Relaxed surfaces of Ti3V2N5 (P2/c)

Miller indices refer to the conventional cell with roughly a = 12.6 Å, b = 3.0 Å, c = 5.2 Å, beta = 106.3°. A slab's termination, or an adsorbate's site, needn't be the most stable one. Unless it was free, the lattice is the bulk crystal's, which may come from another functional.

A (201) slab (60 N, 36 Ti and 24 V atoms), relaxed in r2SCAN with the first 48 atoms held:
120
Lattice="5.9547 0 0 2.9773 18.2896 0 0 0 25.2843" pbc="T T F"
Ti 3.707 5.821 10.797
Ti 6.684 5.821 10.797
N 3.694 15.029 10.761
N 6.672 15.029 10.761
N 2.26 4.388 11.112
N 5.238 4.388 11.112
Ti 2.248 13.596 11.076
Ti 5.225 13.596 11.076
V 0.846 2.933 11.446
V 3.823 2.933 11.446
N 3.725 12.138 11.432
N 6.703 12.138 11.432
N 2.311 1.534 11.789
N 5.289 1.534 11.789
Ti 2.228 10.679 11.789
Ti 5.205 10.679 11.789
V 0.846 0.136 12.133
V 3.823 0.136 12.133
N 3.725 9.22 12.147
N 6.703 9.22 12.147
Ti 2.248 7.762 12.503
Ti 5.225 7.762 12.503
N 5.238 16.971 12.467
N 8.215 16.971 12.467
N 3.694 6.329 12.818
N 6.672 6.329 12.818
Ti 3.707 15.538 12.782
Ti 6.684 15.538 12.782
N 5.207 14.08 13.137
N 8.184 14.08 13.137
V 2.131 4.874 13.152
V 5.109 4.874 13.152
N 0.666 3.476 13.495
N 3.643 3.476 13.495
Ti 3.727 12.621 13.495
Ti 6.704 12.621 13.495
V 2.131 2.078 13.838
V 5.109 2.078 13.838
N 2.229 11.162 13.852
N 5.207 11.162 13.852
N 0.717 0.623 14.172
N 3.694 0.623 14.172
Ti 3.707 9.704 14.208
Ti 6.684 9.704 14.208
N 2.26 8.271 14.523
N 5.238 8.271 14.523
Ti 5.225 17.479 14.487
Ti 8.203 17.479 14.487
N 3.729 10.872 7.463
N 6.706 10.872 7.463
Ti 2.241 9.687 7.79
Ti 5.219 9.687 7.79
N 3.724 8.134 8.014
N 6.702 8.134 8.014
N 5.261 15.991 8.342
N 8.239 15.991 8.342
V 3.776 17.206 8.394
V 6.753 17.206 8.394
Ti 2.24 6.791 8.51
Ti 5.217 6.791 8.51
N 3.728 5.32 8.704
N 6.706 5.32 8.704
V 3.786 14.565 8.84
V 6.764 14.565 8.84
N 2.263 13.138 9.019
N 5.241 13.138 9.019
Ti 2.239 3.889 9.192
Ti 5.216 3.889 9.192
Ti 3.727 11.726 9.166
Ti 6.705 11.726 9.166
N 0.738 2.497 9.333
N 3.716 2.497 9.333
N 2.243 10.207 9.699
N 5.22 10.207 9.699
V 2.234 1.212 9.811
V 5.211 1.212 9.811
Ti 3.727 8.705 10.118
Ti 6.705 8.705 10.118
N 3.71 17.979 10.093
N 6.688 17.979 10.093
N 2.23 7.261 10.452
N 5.208 7.261 10.452
V 5.142 16.485 10.452
V 8.119 16.485 10.452
V 3.79 6.815 14.832
V 6.768 6.815 14.832
N 3.724 16.039 14.833
N 6.702 16.039 14.833
N 2.244 5.321 15.191
N 5.222 5.321 15.191
Ti 5.205 14.595 15.166
Ti 8.182 14.595 15.166
V 0.743 3.798 15.473
V 3.721 3.798 15.473
N 3.712 13.093 15.585
N 6.689 13.093 15.585
N 2.239 2.513 15.951
N 5.216 2.513 15.951
Ti 0.739 1.121 16.093
Ti 3.716 1.121 16.093
Ti 2.227 11.574 16.118
Ti 5.205 11.574 16.118
N 3.691 10.162 16.265
N 6.669 10.162 16.265
V 2.168 8.735 16.445
V 5.146 8.735 16.445
N 5.204 17.98 16.58
N 8.181 17.98 16.58
Ti 3.715 16.509 16.775
Ti 6.692 16.509 16.775
V 2.179 6.094 16.89
V 5.156 6.094 16.89
N 3.671 7.309 16.943
N 6.648 7.309 16.943
N 5.208 15.166 17.27
N 8.185 15.166 17.27
Ti 3.714 13.613 17.494
Ti 6.691 13.613 17.494
N 2.226 12.428 17.822
N 5.203 12.428 17.822
